Relaxed surfaces of Nb2Ag3Au3Te8 (R3m)

Miller indices refer to the conventional cell with roughly a = 8.9 Å, c = 21.8 Å. A slab's termination, or an adsorbate's site, needn't be the most stable one. Unless it was free, the lattice is the bulk crystal's, which may come from another functional.

A (01-12) slab (12 Ag, 12 Au, 8 Nb and 32 Te atoms), relaxed in r2SCAN+rVV10 with the first 20 atoms held:
64
Lattice="8.8718 0 0 0 17.6957 0 0 0 27.3097" pbc="T T F"
Te 2.208 0 12.043
Te 2.208 8.848 12.043
Te 6.66 0 12.082
Te 2.305 4.424 12.11
Te 6.765 4.424 12.128
Te 6.66 8.848 12.082
Te 2.305 13.272 12.11
Te 6.765 13.272 12.128
Ag 0.015 0 13.655
Au 4.532 4.424 13.655
Ag 0.015 8.848 13.655
Au 4.532 13.272 13.655
Te 0.098 2.211 15.243
Te 4.474 2.192 15.186
Te 0.098 6.636 15.243
Te 4.474 6.656 15.186
Te 4.474 11.04 15.186
Te 0.098 11.059 15.243
Te 0.098 15.484 15.243
Te 4.474 15.504 15.186
Ag 4.581 4.392 7.637
Au 8.848 8.873 7.766
Te 8.871 2.077 8.809
Te 4.526 11.216 8.845
Te 0.003 15.627 8.847
Te 0.005 6.519 8.915
Te 4.521 15.311 8.878
Te 4.517 2.15 9.045
Te 4.521 6.691 8.969
Te 0.008 11.175 8.992
Ag 2.25 15.464 10.421
Ag 2.159 2.244 10.465
Au 6.798 2.236 10.54
Ag 2.244 6.611 10.483
Nb 8.864 8.85 10.532
Ag 2.334 11.074 10.46
Au 6.64 11.07 10.531
Au 6.71 15.471 10.478
Nb 8.864 17.69 10.495
Nb 4.534 4.422 10.577
Au 6.724 6.618 10.564
Nb 4.535 13.274 10.552
Nb 4.437 4.402 16.721
Au 2.326 2.096 16.812
Ag 6.691 2.073 16.788
Au 2.311 6.663 16.818
Ag 6.703 6.658 16.79
Nb 0.134 8.868 16.768
Au 2.292 11.154 16.82
Ag 6.718 11.168 16.796
Nb 4.435 13.296 16.761
Au 2.305 15.496 16.831
Ag 6.707 15.502 16.813
Nb 0.14 17.676 16.817
Te 2.154 4.388 18.291
Te 6.683 4.377 18.307
Te 2.475 8.893 18.336
Te 6.71 8.896 18.366
Te 2.356 13.309 18.432
Te 6.451 13.314 18.461
Te 2.248 17.663 18.454
Te 6.976 17.661 18.501
Au 0.167 8.784 19.545
Ag 4.413 4.464 19.674

A (11-20) slab (9 Ag, 9 Au, 6 Nb and 24 Te atoms), relaxed in r2SCAN+rVV10:
48
Lattice="8.8718 0 0 0.0479 12.5296 0 0 0 28.0919" pbc="T T F"
Te 0.362 4.921 7.409
Te 0.082 10.99 7.381
Ag 6.864 6.103 7.689
Au 6.807 12.405 7.835
Te 2.183 1.38 9.364
Ag 0.089 3.168 9.514
Te 2.287 7.871 9.553
Au 0.083 9.448 9.609
Nb 8.89 12.524 9.647
Te 6.589 1.713 9.695
Nb 0.111 6.356 9.666
Te 6.68 7.905 9.655
Ag 2.243 0.09 11.779
Te 0.103 4.703 11.816
Te 4.417 4.717 11.821
Ag 6.698 6.216 11.819
Au 2.259 6.38 11.802
Te 4.544 11.054 11.843
Au 6.73 0.078 11.862
Te 0.069 10.974 11.872
Nb 4.503 0.092 14.046
Te 2.265 1.622 14.046
Te 6.737 1.672 14.046
Au 4.482 3.175 14.046
Nb 4.417 6.276 14.046
Te 6.651 7.8 14.046
Te 2.228 7.889 14.046
Ag 4.474 9.445 14.046
Au 6.73 0.078 16.23
Te 0.069 10.974 16.219
Te 4.544 11.054 16.249
Ag 2.243 0.09 16.313
Te 0.103 4.703 16.276
Te 4.417 4.717 16.271
Ag 6.698 6.216 16.273
Au 2.259 6.38 16.29
Te 6.589 1.713 18.397
Nb 0.111 6.356 18.426
Te 6.68 7.905 18.437
Nb 8.89 12.524 18.445
Te 2.287 7.871 18.539
Au 0.083 9.448 18.483
Ag 0.089 3.168 18.578
Te 2.183 1.38 18.728
Au 6.807 12.405 20.256
Ag 6.864 6.103 20.402
Te 0.362 4.921 20.683
Te 0.082 10.99 20.711

A (01-12) slab (6 Ag, 6 Au, 4 Nb and 16 Te atoms), relaxed in r2SCAN+rVV10 with the first 16 atoms held:
32
Lattice="8.8478 0 0 0 8.8718 0 0 0 25.7826" pbc="T T F"
Ag 2.235 2.244 10.489
Ag 6.612 2.244 10.489
Au 2.23 6.721 10.547
Au 6.618 6.721 10.547
Nb 0 8.869 10.485
Nb 4.424 4.531 10.555
Te 0 2.208 12.043
Te 4.424 2.305 12.11
Te 0 6.66 12.082
Te 4.424 6.765 12.128
Ag 0 0.015 13.655
Au 4.424 4.532 13.655
Te 2.211 0.098 15.243
Te 6.636 0.098 15.243
Te 2.192 4.474 15.186
Te 6.656 4.474 15.186
Ag 4.424 4.548 7.594
Au 0 8.858 7.689
Te 2.322 0.011 8.886
Te 6.526 0.011 8.886
Te 2.15 4.513 8.95
Te 6.698 4.513 8.95
Nb 4.424 4.448 16.745
Nb 0 0.132 16.802
Ag 2.196 6.707 16.836
Ag 6.652 6.707 16.836
Au 2.203 2.305 16.865
Au 6.645 2.305 16.865
Te 0 2.222 18.435
Te 4.424 2.391 18.413
Te 4.424 6.454 18.433
Te 0 6.977 18.473

A (0001) slab (6 Ag, 6 Au, 4 Nb and 16 Te atoms), relaxed in r2SCAN+rVV10 with the first 16 atoms held:
32
Lattice="8.8478 0 0 -4.4239 7.6624 0 0 0 27.5011" pbc="T T F"
Ag 2.235 1.291 10.95
Ag 6.612 1.291 10.95
Ag 4.424 5.081 10.95
Te 0 0 11.815
Te 4.424 0.001 11.933
Te -2.213 3.831 11.933
Te 2.213 3.831 11.933
Nb 4.424 2.554 12.858
Au 4.424 0.02 14.644
Au 2.23 3.821 14.644
Au 6.618 3.821 14.644
Te 0 2.531 15.478
Te -2.232 6.397 15.478
Te 2.232 6.397 15.478
Te 4.424 2.554 15.59
Nb 0 5.108 16.364
Te 0 5.108 6.772
Au 0 2.699 7.794
Au -2.086 6.313 7.794
Au 2.086 6.313 7.794
Te 2.233 1.289 8.211
Te 6.615 1.289 8.211
Te 4.424 5.085 8.211
Nb 0 0 9.109
Ag 0 2.5 18.212
Ag -2.259 6.412 18.212
Ag 2.259 6.412 18.212
Te 0 5.108 19.049
Te 2.193 1.266 19.381
Te 6.655 1.266 19.381
Te 4.424 5.13 19.381
Nb 0 0 19.992

A (10-11) slab (6 Ag, 6 Au, 4 Nb and 16 Te atoms), relaxed in r2SCAN+rVV10 with the first 16 atoms held:
32
Lattice="8.8478 0 0 -4.4239 7.6901 0 0 0 27.4495" pbc="T T F"
Au 0 2.664 10.975
Ag -2.235 6.448 11.004
Ag 2.235 6.448 11.004
Te 4.424 0.002 11.934
Te 0 0.113 11.894
Te 2.232 3.878 11.911
Te 6.616 3.878 11.911
Nb 0 5.141 12.832
Au -2.23 3.946 14.617
Au 2.23 3.946 14.617
Ag 4.424 0.044 14.656
Te 2.213 1.386 15.509
Te 6.635 1.386 15.509
Te 4.424 5.26 15.498
Te 0 5.162 15.557
Nb 4.424 2.682 16.406
Te 4.424 2.649 6.698
Au 2.347 1.516 7.808
Au 6.501 1.516 7.808
Ag 4.424 5.069 7.811
Te 0 2.726 8.28
Te -2.206 6.576 8.261
Te 2.206 6.576 8.261
Nb 0 0.151 9.172
Ag 2.189 1.323 18.241
Ag 6.659 1.323 18.241
Au 4.424 5.225 18.197
Te 4.424 2.658 19.101
Te -2.213 6.435 19.276
Te 2.213 6.435 19.276
Te 0 2.53 19.445
Nb 4.424 7.66 19.932
